Relaxed structures from a DFT study of (3-aminopropyl)triethoxysilane adsorbed on bare Ru(0001)

They can include metastable forms and reference structures, such as a clean host or a free molecule. Learned potentials proposed many of the starting structures, and made any amorphous part.

A slab (C9H23NO3Ru100Si), relaxed in r2SCAN+rVV10 with the first 50 atoms held:
137
Lattice="13.485 0 0 -6.7425 11.6784 0 0 0 30" pbc="T T F"
Ru 0 1.557 5
Ru 2.697 1.557 5
Ru 5.394 1.557 5
Ru 8.091 1.557 5
Ru 10.788 1.557 5
Ru -1.349 3.893 5
Ru 1.349 3.893 5
Ru 4.045 3.893 5
Ru 6.742 3.893 5
Ru 9.44 3.893 5
Ru -2.697 6.229 5
Ru 0 6.229 5
Ru 2.697 6.229 5
Ru 5.394 6.229 5
Ru 8.091 6.229 5
Ru -4.045 8.564 5
Ru -1.349 8.564 5
Ru 1.349 8.564 5
Ru 4.045 8.564 5
Ru 6.742 8.564 5
Ru -5.394 10.9 5
Ru -2.697 10.9 5
Ru 0 10.9 5
Ru 2.697 10.9 5
Ru 5.394 10.9 5
Ru 1.349 0.779 7.126
Ru 4.045 0.779 7.126
Ru 6.742 0.779 7.126
Ru 9.44 0.779 7.126
Ru 12.136 0.779 7.126
Ru 0 3.114 7.126
Ru 2.697 3.114 7.126
Ru 5.394 3.114 7.126
Ru 8.091 3.114 7.126
Ru 10.788 3.114 7.126
Ru -1.349 5.45 7.126
Ru 1.349 5.45 7.126
Ru 4.045 5.45 7.126
Ru 6.742 5.45 7.126
Ru 9.44 5.45 7.126
Ru -2.697 7.786 7.126
Ru 0 7.786 7.126
Ru 2.697 7.786 7.126
Ru 5.394 7.786 7.126
Ru 8.091 7.786 7.126
Ru -4.045 10.121 7.126
Ru -1.349 10.121 7.126
Ru 1.349 10.121 7.126
Ru 4.045 10.121 7.126
Ru 6.742 10.121 7.126
Ru -1.348 3.894 9.246
Ru 1.348 3.891 9.248
Ru 4.049 8.564 9.247
Ru 6.739 8.565 9.249
Ru -5.397 10.9 9.248
Ru -2.698 10.905 9.247
Ru 2.695 10.903 9.236
Ru -0.004 1.556 9.25
Ru 2.697 1.559 9.254
Ru 5.394 1.55 9.263
Ru 8.088 1.561 9.255
Ru 10.792 1.555 9.254
Ru 4.041 3.899 9.268
Ru 6.743 3.898 9.265
Ru 9.434 3.891 9.251
Ru -2.697 6.227 9.253
Ru -0.002 6.226 9.251
Ru 2.697 6.225 9.255
Ru 5.392 6.226 9.271
Ru 8.09 6.228 9.258
Ru -4.048 8.562 9.253
Ru -1.351 8.565 9.251
Ru 1.348 8.565 9.253
Ru -0.002 10.903 9.257
Ru 5.395 10.903 9.252
Ru 1.355 0.779 11.308
Ru 4.008 0.754 11.295
Ru 9.469 0.785 11.293
Ru 12.134 0.775 11.308
Ru -0.001 3.11 11.306
Ru 2.655 3.095 11.292
Ru 5.387 3.092 11.318
Ru 8.147 3.113 11.291
Ru 10.789 3.114 11.306
Ru -1.349 5.443 11.305
Ru 1.318 5.445 11.297
Ru 9.468 5.441 11.298
Ru -2.692 7.789 11.305
Ru -0.004 7.791 11.301
Ru 2.684 7.809 11.29
Ru 5.394 7.831 11.287
Ru 8.107 7.808 11.294
Ru -4.045 10.124 11.307
Ru -1.364 10.09 11.294
Ru 1.368 10.091 11.286
Ru 4.042 10.125 11.308
Ru 6.741 10.122 11.307
Ru 6.747 0.752 11.367
Ru 4.015 5.472 11.357
Ru 6.771 5.478 11.356
H 6.116 3.015 13.141
N 6.944 0.517 13.587
H 4.356 2.851 13.614
H 3.021 7.431 13.634
H 0.457 11.208 13.584
O 4.013 5.629 13.665
O 6.719 5.645 13.67
H 7.917 7.311 13.666
H 7.789 1.019 13.857
H 1.341 5.579 13.853
C 5.352 3.147 13.972
H 9.339 5.268 14.003
H 4.925 0.431 14.135
Si 5.373 4.96 14.325
C 3.171 6.6 14.341
C 7.635 6.524 14.381
C 5.875 0.732 14.59
C 1.862 5.974 14.735
C 8.837 5.753 14.849
C 5.813 2.175 15.061
H 1.212 6.729 15.185
H 3.721 6.999 15.198
H 7.094 6.992 15.205
H 9.553 6.433 15.317
H 6.795 2.473 15.449
H 1.999 5.154 15.441
H 6.055 0.083 15.453
H 8.553 4.986 15.573
H 5.121 2.216 15.907
O 5.459 5.32 15.913
H 3.937 4.045 16.547
C 4.562 4.863 16.927
H 3.891 5.688 17.187
H 6.008 3.585 17.883
C 5.351 4.419 18.135
H 5.966 5.24 18.506
H 4.677 4.102 18.933

A slab (C9H23NO3Ru100Si), relaxed in r2SCAN+rVV10 with the first 50 atoms held:
137
Lattice="13.485 0 0 -6.7425 11.6784 0 0 0 30" pbc="T T F"
Ru 0 1.557 5
Ru 2.697 1.557 5
Ru 5.394 1.557 5
Ru 8.091 1.557 5
Ru 10.788 1.557 5
Ru -1.349 3.893 5
Ru 1.349 3.893 5
Ru 4.045 3.893 5
Ru 6.742 3.893 5
Ru 9.44 3.893 5
Ru -2.697 6.229 5
Ru 0 6.229 5
Ru 2.697 6.229 5
Ru 5.394 6.229 5
Ru 8.091 6.229 5
Ru -4.045 8.564 5
Ru -1.349 8.564 5
Ru 1.349 8.564 5
Ru 4.045 8.564 5
Ru 6.742 8.564 5
Ru -5.394 10.9 5
Ru -2.697 10.9 5
Ru 0 10.9 5
Ru 2.697 10.9 5
Ru 5.394 10.9 5
Ru 1.349 0.779 7.126
Ru 4.045 0.779 7.126
Ru 6.742 0.779 7.126
Ru 9.44 0.779 7.126
Ru 12.136 0.779 7.126
Ru 0 3.114 7.126
Ru 2.697 3.114 7.126
Ru 5.394 3.114 7.126
Ru 8.091 3.114 7.126
Ru 10.788 3.114 7.126
Ru -1.349 5.45 7.126
Ru 1.349 5.45 7.126
Ru 4.045 5.45 7.126
Ru 6.742 5.45 7.126
Ru 9.44 5.45 7.126
Ru -2.697 7.786 7.126
Ru 0 7.786 7.126
Ru 2.697 7.786 7.126
Ru 5.394 7.786 7.126
Ru 8.091 7.786 7.126
Ru -4.045 10.121 7.126
Ru -1.349 10.121 7.126
Ru 1.349 10.121 7.126
Ru 4.045 10.121 7.126
Ru 6.742 10.121 7.126
Ru 0 1.556 9.249
Ru 8.094 1.559 9.246
Ru 1.349 3.895 9.246
Ru 6.74 3.896 9.242
Ru -2.699 6.228 9.246
Ru 4.042 8.564 9.245
Ru -5.395 10.902 9.247
Ru 2.692 1.558 9.253
Ru 5.395 1.56 9.257
Ru 10.787 1.557 9.255
Ru -1.351 3.893 9.252
Ru 4.044 3.891 9.252
Ru 9.438 3.893 9.25
Ru 0 6.231 9.269
Ru 2.696 6.233 9.252
Ru 5.395 6.227 9.252
Ru 8.09 6.228 9.254
Ru -4.045 8.563 9.253
Ru -1.343 8.563 9.258
Ru 1.346 8.567 9.277
Ru 6.742 8.565 9.254
Ru -2.696 10.896 9.255
Ru 0 10.896 9.253
Ru 2.692 10.899 9.263
Ru 5.392 10.9 9.253
Ru 1.351 0.78 11.306
Ru 4.044 0.779 11.305
Ru 6.725 0.804 11.294
Ru 9.462 0.802 11.296
Ru 12.141 0.78 11.303
Ru 0 3.108 11.303
Ru 2.686 3.084 11.295
Ru 5.404 3.095 11.294
Ru 8.088 3.123 11.308
Ru 10.784 3.115 11.305
Ru -1.36 5.42 11.297
Ru 1.334 5.425 11.291
Ru 9.432 5.445 11.307
Ru 6.768 5.451 11.3
Ru -2.722 7.788 11.298
Ru 2.724 7.8 11.297
Ru 5.414 7.808 11.294
Ru 8.089 7.784 11.307
Ru -4.047 10.122 11.305
Ru -1.391 10.145 11.292
Ru 4.075 10.124 11.3
Ru 6.736 10.117 11.307
Ru 4.038 5.445 11.356
Ru -0.014 7.767 11.359
Ru 1.351 10.145 11.359
H 7.236 0.513 13.555
N 4.019 5.445 13.558
H 1.907 5.601 13.598
H -2.137 7.621 13.611
H 3.191 7.97 13.649
O -0.092 7.82 13.725
O 1.103 10.235 13.659
H 4.559 4.622 13.81
H -1.106 5.344 13.835
H 4.597 6.25 13.791
H 9.724 0.436 13.933
C 2.739 5.48 14.312
C -1.344 7.423 14.349
C 0.944 11.527 14.309
Si 1.013 8.801 14.471
C 2.68 8.006 14.631
C -1.308 5.966 14.718
C 9.015 0.382 14.768
H 2.593 4.513 14.796
H -2.276 5.661 15.121
H 0.231 11.415 15.126
H 8.891 1.392 15.165
H -1.531 8.071 15.207
H 3.275 8.736 15.194
C 2.708 6.622 15.313
H -0.532 5.754 15.459
H 2.706 11.427 15.547
O 0.438 9.229 15.935
H 1.838 6.475 15.961
H 3.584 6.54 15.967
H 0.161 7.449 16.973
C 0.307 8.519 17.16
H 2.417 8.362 17.602
H -0.604 8.888 17.64
C 1.504 8.751 18.055
H 1.638 9.819 18.235
H 1.36 8.254 19.016

A slab (C9H23NO3Ru100Si), relaxed in r2SCAN+rVV10 with the first 50 atoms held:
137
Lattice="13.485 0 0 -6.7425 11.6784 0 0 0 30" pbc="T T F"
Ru 0 1.557 5
Ru 2.697 1.557 5
Ru 5.394 1.557 5
Ru 8.091 1.557 5
Ru 10.788 1.557 5
Ru -1.349 3.893 5
Ru 1.349 3.893 5
Ru 4.045 3.893 5
Ru 6.742 3.893 5
Ru 9.44 3.893 5
Ru -2.697 6.229 5
Ru 0 6.229 5
Ru 2.697 6.229 5
Ru 5.394 6.229 5
Ru 8.091 6.229 5
Ru -4.045 8.564 5
Ru -1.349 8.564 5
Ru 1.349 8.564 5
Ru 4.045 8.564 5
Ru 6.742 8.564 5
Ru -5.394 10.9 5
Ru -2.697 10.9 5
Ru 0 10.9 5
Ru 2.697 10.9 5
Ru 5.394 10.9 5
Ru 1.349 0.779 7.126
Ru 4.045 0.779 7.126
Ru 6.742 0.779 7.126
Ru 9.44 0.779 7.126
Ru 12.136 0.779 7.126
Ru 0 3.114 7.126
Ru 2.697 3.114 7.126
Ru 5.394 3.114 7.126
Ru 8.091 3.114 7.126
Ru 10.788 3.114 7.126
Ru -1.349 5.45 7.126
Ru 1.349 5.45 7.126
Ru 4.045 5.45 7.126
Ru 6.742 5.45 7.126
Ru 9.44 5.45 7.126
Ru -2.697 7.786 7.126
Ru 0 7.786 7.126
Ru 2.697 7.786 7.126
Ru 5.394 7.786 7.126
Ru 8.091 7.786 7.126
Ru -4.045 10.121 7.126
Ru -1.349 10.121 7.126
Ru 1.349 10.121 7.126
Ru 4.045 10.121 7.126
Ru 6.742 10.121 7.126
Ru -1.352 3.894 9.246
Ru 4.044 3.894 9.242
Ru -4.049 8.565 9.247
Ru 1.345 8.564 9.245
Ru -0.007 1.55 9.27
Ru 2.697 1.555 9.257
Ru 5.395 1.555 9.251
Ru 8.089 1.556 9.255
Ru 10.793 1.555 9.257
Ru 1.346 3.894 9.253
Ru 6.745 3.892 9.251
Ru 9.437 3.892 9.253
Ru -2.696 6.229 9.254
Ru 0.002 6.23 9.254
Ru 2.694 6.227 9.257
Ru 5.395 6.228 9.254
Ru 8.089 6.233 9.25
Ru -1.347 8.566 9.255
Ru 4.045 8.567 9.257
Ru 6.744 8.564 9.252
Ru -5.393 10.904 9.255
Ru -2.697 10.898 9.253
Ru -0.002 10.902 9.25
Ru 2.698 10.899 9.252
Ru 5.394 10.908 9.271
Ru 1.371 0.772 11.302
Ru 4.05 0.777 11.307
Ru 6.735 0.776 11.307
Ru 9.421 0.775 11.3
Ru -0.009 3.11 11.294
Ru 2.723 3.095 11.289
Ru 5.395 3.114 11.304
Ru 8.078 3.122 11.297
Ru 10.776 3.143 11.297
Ru 6.743 5.447 11.307
Ru -1.381 5.466 11.294
Ru 4.08 5.457 11.292
Ru 9.443 5.455 11.305
Ru -2.696 7.784 11.305
Ru -0.011 7.805 11.3
Ru 2.709 7.808 11.298
Ru 5.389 7.777 11.303
Ru 8.096 7.774 11.301
Ru -4.03 10.123 11.304
Ru -1.344 10.117 11.308
Ru 1.346 10.111 11.307
Ru 4.033 10.09 11.298
Ru 6.751 10.109 11.316
Ru 12.129 0.784 11.37
Ru 1.354 5.441 11.37
H 9.817 0.568 13.427
H -0.032 3.219 13.425
H 6.938 10.134 13.491
N 1.437 5.369 13.585
H 2.556 3.598 13.681
H 1.489 1.318 13.836
H 10.203 3.071 13.792
H 2.149 6.065 13.792
O 11.787 0.938 13.901
H 0.556 5.743 13.931
H -4.517 8.891 14.235
C 10.393 0.982 14.281
C 1.759 4.091 14.262
C 0.55 3.185 14.375
C 9.956 2.383 14.613
C 7.076 9.843 14.56
H -4.393 10.608 14.631
C 0.917 1.735 14.682
H 8.871 2.417 14.743
H 6.529 8.907 14.693
C -4.939 9.687 14.855
H 10.215 0.29 15.109
Si 12.916 0.71 15.1
H -0.149 3.585 15.12
H 2.172 4.283 15.26
O 6.473 10.82 15.396
H 1.59 1.687 15.549
H 10.443 2.737 15.521
H -4.788 9.431 15.906
O 12.247 1.274 16.475
H 5.287 11.281 17.674
H 0.944 0.24 17.779
C 12.313 0.656 17.76
C 0.207 0.783 18.373
H 11.568 1.16 18.38
H 0.505 1.831 18.433
H 0.212 0.365 19.382

A slab (Ru100), relaxed in r2SCAN+rVV10 with the first 50 atoms held:
100
Lattice="13.485 0 0 -6.7425 11.6784 0 0 0 23" pbc="T T F"
Ru 0 1.557 5
Ru 2.697 1.557 5
Ru 5.394 1.557 5
Ru 8.091 1.557 5
Ru 10.788 1.557 5
Ru -1.349 3.893 5
Ru 1.349 3.893 5
Ru 4.045 3.893 5
Ru 6.742 3.893 5
Ru 9.44 3.893 5
Ru -2.697 6.229 5
Ru 0 6.229 5
Ru 2.697 6.229 5
Ru 5.394 6.229 5
Ru 8.091 6.229 5
Ru -4.045 8.564 5
Ru -1.349 8.564 5
Ru 1.349 8.564 5
Ru 4.045 8.564 5
Ru 6.742 8.564 5
Ru -5.394 10.9 5
Ru -2.697 10.9 5
Ru 0 10.9 5
Ru 2.697 10.9 5
Ru 5.394 10.9 5
Ru 1.349 0.779 7.126
Ru 4.045 0.779 7.126
Ru 6.742 0.779 7.126
Ru 9.44 0.779 7.126
Ru 12.136 0.779 7.126
Ru 0 3.114 7.126
Ru 2.697 3.114 7.126
Ru 5.394 3.114 7.126
Ru 8.091 3.114 7.126
Ru 10.788 3.114 7.126
Ru -1.349 5.45 7.126
Ru 1.349 5.45 7.126
Ru 4.045 5.45 7.126
Ru 6.742 5.45 7.126
Ru 9.44 5.45 7.126
Ru -2.697 7.786 7.126
Ru 0 7.786 7.126
Ru 2.697 7.786 7.126
Ru 5.394 7.786 7.126
Ru 8.091 7.786 7.126
Ru -4.045 10.121 7.126
Ru -1.349 10.121 7.126
Ru 1.349 10.121 7.126
Ru 4.045 10.121 7.126
Ru 6.742 10.121 7.126
Ru -0.001 1.558 9.253
Ru 2.696 1.558 9.255
Ru 5.393 1.558 9.253
Ru 8.09 1.558 9.253
Ru 10.787 1.558 9.255
Ru -1.349 3.894 9.253
Ru 1.347 3.894 9.255
Ru 4.045 3.893 9.253
Ru 6.742 3.893 9.253
Ru 9.438 3.893 9.255
Ru -2.698 6.229 9.254
Ru -0.001 6.229 9.254
Ru 2.696 6.229 9.253
Ru 5.393 6.229 9.253
Ru 8.09 6.229 9.253
Ru -4.046 8.565 9.254
Ru -1.35 8.565 9.255
Ru 1.348 8.565 9.255
Ru 4.044 8.565 9.255
Ru 6.742 8.565 9.255
Ru -5.395 10.9 9.253
Ru -2.698 10.9 9.254
Ru -0.001 10.9 9.253
Ru 2.696 10.9 9.253
Ru 5.393 10.9 9.254
Ru 1.349 0.779 11.306
Ru 4.046 0.78 11.306
Ru 6.741 0.779 11.304
Ru 9.439 0.78 11.306
Ru 12.136 0.779 11.306
Ru 0.001 3.114 11.306
Ru 2.697 3.116 11.306
Ru 5.395 3.115 11.304
Ru 8.09 3.114 11.306
Ru 10.787 3.115 11.306
Ru -1.348 5.45 11.306
Ru 4.047 5.449 11.304
Ru 6.741 5.449 11.304
Ru 1.349 5.451 11.306
Ru 9.439 5.45 11.306
Ru -2.698 7.786 11.306
Ru -0.001 7.786 11.306
Ru 2.697 7.785 11.306
Ru 5.394 7.785 11.306
Ru 8.091 7.785 11.306
Ru -4.046 10.122 11.307
Ru -1.348 10.122 11.306
Ru 1.349 10.122 11.306
Ru 4.045 10.121 11.306
Ru 6.742 10.121 11.306

The free adsorbate (C9H23NO3Si), relaxed in r2SCAN+rVV10:
37
C9H23NO3Si
N 1.006 -3.858 -2.281
C 1.015 -3.753 -0.822
C 0.978 -2.293 -0.389
C -0.293 -1.558 -0.824
Si -0.28 0.232 -0.385
O 0.928 0.991 -1.17
C 1.739 2.046 -0.658
C 3.023 1.499 -0.074
O -1.75 0.835 -0.778
C -2.047 2.225 -0.667
C -3.504 2.448 -0.993
O 0.014 0.508 1.211
C -0.899 0.105 2.227
C -0.487 0.731 3.539
H 1.869 -3.482 -2.659
H 0.964 -4.827 -2.569
H 0.121 -4.262 -0.448
H 1.883 -4.242 -0.353
H 1.088 -2.248 0.699
H 1.857 -1.782 -0.801
H -1.173 -2.03 -0.372
H -0.424 -1.663 -1.905
H 1.95 2.719 -1.493
H 1.191 2.612 0.102
H 3.57 0.929 -0.827
H 2.804 0.844 0.77
H 3.662 2.313 0.275
H -1.407 2.789 -1.356
H -1.823 2.573 0.351
H -4.139 1.893 -0.302
H -3.722 2.108 -2.006
H -3.754 3.508 -0.92
H -1.917 0.411 1.957
H -0.896 -0.989 2.31
H 0.524 0.421 3.807
H -1.167 0.429 4.338
H -0.502 1.819 3.463

A slab (C9H23NO3Ru100Si), relaxed in rev-vdW-DF2 with the first 50 atoms held:
137
Lattice="13.5565 0 0 -6.7782 11.7403 0 0 0 30.159" pbc="T T F"
Ru 0 1.565 5.027
Ru 2.711 1.565 5.027
Ru 5.423 1.565 5.027
Ru 8.134 1.565 5.027
Ru 10.845 1.565 5.027
Ru -1.356 3.914 5.027
Ru 1.356 3.914 5.027
Ru 4.066 3.914 5.027
Ru 6.778 3.914 5.027
Ru 9.49 3.914 5.027
Ru -2.711 6.262 5.027
Ru 0 6.262 5.027
Ru 2.711 6.262 5.027
Ru 5.423 6.262 5.027
Ru 8.134 6.262 5.027
Ru -4.066 8.609 5.027
Ru -1.356 8.609 5.027
Ru 1.356 8.609 5.027
Ru 4.066 8.609 5.027
Ru 6.778 8.609 5.027
Ru -5.423 10.958 5.027
Ru -2.711 10.958 5.027
Ru 0 10.958 5.027
Ru 2.711 10.958 5.027
Ru 5.423 10.958 5.027
Ru 1.356 0.783 7.164
Ru 4.066 0.783 7.164
Ru 6.778 0.783 7.164
Ru 9.49 0.783 7.164
Ru 12.2 0.783 7.164
Ru 0 3.131 7.164
Ru 2.711 3.131 7.164
Ru 5.423 3.131 7.164
Ru 8.134 3.131 7.164
Ru 10.845 3.131 7.164
Ru -1.356 5.479 7.164
Ru 1.356 5.479 7.164
Ru 4.066 5.479 7.164
Ru 6.778 5.479 7.164
Ru 9.49 5.479 7.164
Ru -2.711 7.827 7.164
Ru 0 7.827 7.164
Ru 2.711 7.827 7.164
Ru 5.423 7.827 7.164
Ru 8.134 7.827 7.164
Ru -4.066 10.175 7.164
Ru -1.356 10.175 7.164
Ru 1.356 10.175 7.164
Ru 4.066 10.175 7.164
Ru 6.778 10.175 7.164
Ru -0.005 1.565 9.299
Ru 2.711 1.567 9.3
Ru 5.421 1.559 9.311
Ru 8.13 1.57 9.303
Ru 10.848 1.563 9.301
Ru -1.356 3.916 9.294
Ru 1.355 3.912 9.295
Ru 4.061 3.921 9.317
Ru 6.778 3.919 9.314
Ru 9.483 3.912 9.298
Ru -2.712 6.26 9.3
Ru -0.002 6.26 9.298
Ru 2.711 6.258 9.304
Ru 5.42 6.259 9.322
Ru 8.132 6.261 9.306
Ru -4.07 8.608 9.3
Ru -1.359 8.611 9.297
Ru 1.354 8.611 9.299
Ru 4.07 8.61 9.294
Ru 6.773 8.61 9.296
Ru -5.426 10.958 9.297
Ru -2.713 10.963 9.294
Ru -0.003 10.961 9.306
Ru 2.708 10.961 9.284
Ru 5.423 10.961 9.299
Ru 2.698 7.851 11.35
Ru 1.374 10.146 11.347
Ru 1.36 0.784 11.369
Ru 4.029 0.76 11.356
Ru 6.781 0.758 11.429
Ru 9.517 0.788 11.354
Ru 12.198 0.78 11.368
Ru -0.002 3.127 11.367
Ru 2.669 3.113 11.354
Ru 5.413 3.11 11.376
Ru 8.187 3.131 11.354
Ru 10.846 3.131 11.366
Ru -1.357 5.473 11.365
Ru 1.325 5.474 11.356
Ru 4.035 5.501 11.421
Ru 6.806 5.507 11.42
Ru 9.516 5.47 11.358
Ru -2.708 7.83 11.365
Ru -0.004 7.832 11.361
Ru 8.148 7.85 11.354
Ru 5.421 7.872 11.35
Ru -1.373 10.146 11.356
Ru -4.068 10.178 11.367
Ru 4.062 10.179 11.368
Ru 6.776 10.177 11.368
H 6.132 3.03 13.211
H 0.469 11.265 13.646
N 6.985 0.521 13.653
H 4.364 2.863 13.71
H 7.97 7.33 13.748
H 3.023 7.463 13.713
O 4.029 5.657 13.751
O 6.758 5.662 13.757
H 7.838 1.032 13.917
H 1.343 5.61 13.973
C 5.372 3.157 14.059
H 9.391 5.286 14.129
H 4.957 0.428 14.208
Si 5.398 4.978 14.417
C 3.189 6.635 14.434
C 7.673 6.549 14.476
C 5.915 0.735 14.663
C 1.882 6.008 14.853
C 8.871 5.777 14.97
C 5.851 2.18 15.141
H 1.237 6.769 15.318
H 7.12 7.035 15.293
H 3.754 7.051 15.284
H 9.584 6.466 15.449
H 6.101 0.078 15.53
H 6.843 2.483 15.525
H 2.032 5.182 15.564
H 8.575 5.008 15.7
H 5.161 2.214 16
O 5.49 5.348 16.015
H 3.993 4.052 16.703
C 4.621 4.889 17.059
H 3.94 5.714 17.329
H 6.113 3.634 18.003
C 5.448 4.47 18.258
H 6.066 5.31 18.606
H 4.791 4.155 19.082

A slab (C9H23NO3Ru100Si), relaxed in vdW-DF2 with the first 50 atoms held:
137
Lattice="13.9732 0 0 -6.9866 12.1011 0 0 0 31.086" pbc="T T F"
Ru 0 1.613 5.181
Ru 2.795 1.613 5.181
Ru 5.589 1.613 5.181
Ru 8.384 1.613 5.181
Ru 11.178 1.613 5.181
Ru -1.398 4.034 5.181
Ru 1.398 4.034 5.181
Ru 4.191 4.034 5.181
Ru 6.986 4.034 5.181
Ru 9.782 4.034 5.181
Ru -2.795 6.455 5.181
Ru 0 6.455 5.181
Ru 2.795 6.455 5.181
Ru 5.589 6.455 5.181
Ru 8.384 6.455 5.181
Ru -4.191 8.874 5.181
Ru -1.398 8.874 5.181
Ru 1.398 8.874 5.181
Ru 4.191 8.874 5.181
Ru 6.986 8.874 5.181
Ru -5.589 11.295 5.181
Ru -2.795 11.295 5.181
Ru 0 11.295 5.181
Ru 2.795 11.295 5.181
Ru 5.589 11.295 5.181
Ru 1.398 0.807 7.384
Ru 4.191 0.807 7.384
Ru 6.986 0.807 7.384
Ru 9.782 0.807 7.384
Ru 12.575 0.807 7.384
Ru 0 3.227 7.384
Ru 2.795 3.227 7.384
Ru 5.589 3.227 7.384
Ru 8.384 3.227 7.384
Ru 11.178 3.227 7.384
Ru -1.398 5.647 7.384
Ru 1.398 5.647 7.384
Ru 4.191 5.647 7.384
Ru 6.986 5.647 7.384
Ru 9.782 5.647 7.384
Ru -2.795 8.068 7.384
Ru 0 8.068 7.384
Ru 2.795 8.068 7.384
Ru 5.589 8.068 7.384
Ru 8.384 8.068 7.384
Ru -4.191 10.487 7.384
Ru -1.398 10.487 7.384
Ru 1.398 10.487 7.384
Ru 4.191 10.487 7.384
Ru 6.986 10.487 7.384
Ru -0.003 1.617 9.586
Ru 2.791 1.613 9.588
Ru 5.591 1.613 9.593
Ru 8.376 1.615 9.597
Ru 11.178 1.613 9.588
Ru -1.398 4.036 9.584
Ru 1.392 4.037 9.585
Ru 4.188 4.038 9.588
Ru 6.984 4.04 9.585
Ru 9.776 4.035 9.589
Ru -2.797 6.454 9.585
Ru -0.003 6.454 9.584
Ru 2.791 6.454 9.586
Ru 5.587 6.458 9.591
Ru 8.38 6.456 9.59
Ru -4.197 8.875 9.587
Ru -1.402 8.877 9.587
Ru 1.395 8.876 9.587
Ru 4.191 8.875 9.587
Ru 6.982 8.876 9.586
Ru -5.595 11.296 9.585
Ru -2.797 11.299 9.577
Ru -0.003 11.302 9.596
Ru 2.789 11.299 9.575
Ru 5.588 11.296 9.586
Ru 1.398 0.807 11.715
Ru 4.161 0.809 11.703
Ru 9.81 0.81 11.704
Ru 12.57 0.805 11.715
Ru -0.003 3.228 11.714
Ru 2.787 3.23 11.711
Ru 8.406 3.246 11.702
Ru 11.178 3.228 11.712
Ru 5.561 3.251 11.691
Ru -1.4 5.649 11.713
Ru 1.394 5.648 11.714
Ru 4.183 5.647 11.714
Ru 9.79 5.64 11.708
Ru 6.98 5.653 11.739
Ru -2.794 8.074 11.711
Ru -0.005 8.069 11.711
Ru 2.788 8.073 11.711
Ru 5.578 8.081 11.712
Ru 8.387 8.081 11.71
Ru -4.192 10.492 11.715
Ru -1.419 10.459 11.701
Ru 1.412 10.461 11.701
Ru 4.185 10.495 11.714
Ru 6.983 10.492 11.715
Ru 6.986 0.804 11.806
N 7.034 0.63 14.129
H 6.939 3.218 14.246
H 8.338 7.563 14.321
H -0.087 11.73 14.27
H 7.993 0.83 14.419
H 5.093 1.354 14.515
H 9.728 5.49 14.693
H 4.582 3.77 14.83
H 2.479 7.991 14.788
H 4.974 8.292 14.782
O 7.084 6.013 14.851
C 6.068 1.398 15.005
C 6.519 2.855 15.191
C 8.183 6.923 15.199
C 9.448 6.139 15.53
C 5.357 3.79 15.605
H 2.945 9.477 15.634
O 4.49 6.47 15.681
H -3.695 6.827 15.716
C 4.451 7.93 15.676
C 2.996 8.384 15.668
H 7.335 2.895 15.924
Si 5.865 5.577 15.893
H 5.979 0.898 15.976
H 7.884 7.56 16.034
H 9.297 5.521 16.418
H 4.878 3.42 16.522
H 2.475 8.032 16.561
H 4.976 8.313 16.559
O 6.51 5.821 17.409
H 4.698 5.575 18.447
C 5.771 5.658 18.652
H 6.103 3.518 18.842
H 5.929 6.567 19.238
C 6.276 4.433 19.415
H 7.347 4.52 19.607
H 5.756 4.342 20.372

A slab (Ru100), relaxed in rev-vdW-DF2 with the first 50 atoms held:
100
Lattice="13.5565 0 0 -6.7782 11.7403 0 0 0 30.159" pbc="T T F"
Ru 0 1.565 5.027
Ru 2.711 1.565 5.027
Ru 5.423 1.565 5.027
Ru 8.134 1.565 5.027
Ru 10.845 1.565 5.027
Ru -1.356 3.914 5.027
Ru 1.356 3.914 5.027
Ru 4.066 3.914 5.027
Ru 6.778 3.914 5.027
Ru 9.49 3.914 5.027
Ru -2.711 6.262 5.027
Ru 0 6.262 5.027
Ru 2.711 6.262 5.027
Ru 5.423 6.262 5.027
Ru 8.134 6.262 5.027
Ru -4.066 8.609 5.027
Ru -1.356 8.609 5.027
Ru 1.356 8.609 5.027
Ru 4.066 8.609 5.027
Ru 6.778 8.609 5.027
Ru -5.423 10.958 5.027
Ru -2.711 10.958 5.027
Ru 0 10.958 5.027
Ru 2.711 10.958 5.027
Ru 5.423 10.958 5.027
Ru 1.356 0.783 7.164
Ru 4.066 0.783 7.164
Ru 6.778 0.783 7.164
Ru 9.49 0.783 7.164
Ru 12.2 0.783 7.164
Ru 0 3.131 7.164
Ru 2.711 3.131 7.164
Ru 5.423 3.131 7.164
Ru 8.134 3.131 7.164
Ru 10.845 3.131 7.164
Ru -1.356 5.479 7.164
Ru 1.356 5.479 7.164
Ru 4.066 5.479 7.164
Ru 6.778 5.479 7.164
Ru 9.49 5.479 7.164
Ru -2.711 7.827 7.164
Ru 0 7.827 7.164
Ru 2.711 7.827 7.164
Ru 5.423 7.827 7.164
Ru 8.134 7.827 7.164
Ru -4.066 10.175 7.164
Ru -1.356 10.175 7.164
Ru 1.356 10.175 7.164
Ru 4.066 10.175 7.164
Ru 6.778 10.175 7.164
Ru -0.001 1.566 9.302
Ru 2.71 1.566 9.302
Ru 5.422 1.566 9.302
Ru 8.133 1.566 9.302
Ru 10.844 1.566 9.302
Ru -1.357 3.914 9.302
Ru 1.355 3.914 9.302
Ru 4.066 3.914 9.302
Ru 6.777 3.914 9.302
Ru 9.489 3.914 9.302
Ru -2.712 6.262 9.302
Ru -0.001 6.262 9.302
Ru 2.71 6.262 9.302
Ru 5.422 6.262 9.302
Ru 8.133 6.262 9.302
Ru -4.068 8.61 9.302
Ru -1.357 8.61 9.302
Ru 1.355 8.61 9.302
Ru 4.066 8.61 9.302
Ru 6.777 8.61 9.302
Ru -5.423 10.958 9.302
Ru -2.712 10.958 9.302
Ru -0.001 10.958 9.302
Ru 2.71 10.958 9.302
Ru 5.422 10.958 9.302
Ru 1.356 0.783 11.367
Ru 4.067 0.783 11.367
Ru 6.778 0.783 11.367
Ru 9.489 0.783 11.367
Ru 12.201 0.783 11.367
Ru 0 3.131 11.367
Ru 2.711 3.131 11.367
Ru 5.422 3.131 11.367
Ru 8.134 3.131 11.367
Ru 10.845 3.131 11.367
Ru -1.356 5.479 11.367
Ru 1.356 5.479 11.367
Ru 4.067 5.479 11.367
Ru 6.778 5.479 11.367
Ru 9.49 5.479 11.367
Ru -2.711 7.827 11.367
Ru 0 7.827 11.367
Ru 2.711 7.827 11.367
Ru 5.422 7.827 11.367
Ru 8.134 7.827 11.367
Ru -4.067 10.175 11.367
Ru -1.356 10.175 11.367
Ru 1.356 10.175 11.367
Ru 4.067 10.175 11.367
Ru 6.778 10.175 11.367
